Relaxed surfaces of TlO2H (Pnma)

Miller indices refer to the conventional cell with roughly a = 10.9 Å, b = 3.5 Å, c = 4.9 Å. A slab's termination, or an adsorbate's site, needn't be the most stable one. Unless it was free, the lattice is the bulk crystal's, which may come from another functional.

A (100) slab (4 H, 8 O and 4 Tl atoms), relaxed in r2SCAN:
16
Lattice="3.4571 0 0 0 4.9272 0 0 0 24.0166" pbc="T T F"
O 2.593 1.793 7.141
H 2.593 0.866 7.482
Tl 0.864 2.881 8.096
O 2.593 4.253 8.459
O 0.864 1.734 10.017
Tl 2.593 0.418 10.426
H 0.864 3.095 10.944
O 0.864 4.036 11.288
O 2.593 0.891 12.728
H 2.593 1.832 13.073
Tl 0.864 4.509 13.591
O 2.593 3.193 13.999
O 0.864 0.674 15.558
Tl 2.593 2.046 15.921
H 0.864 4.061 16.535
O 0.864 3.134 16.876
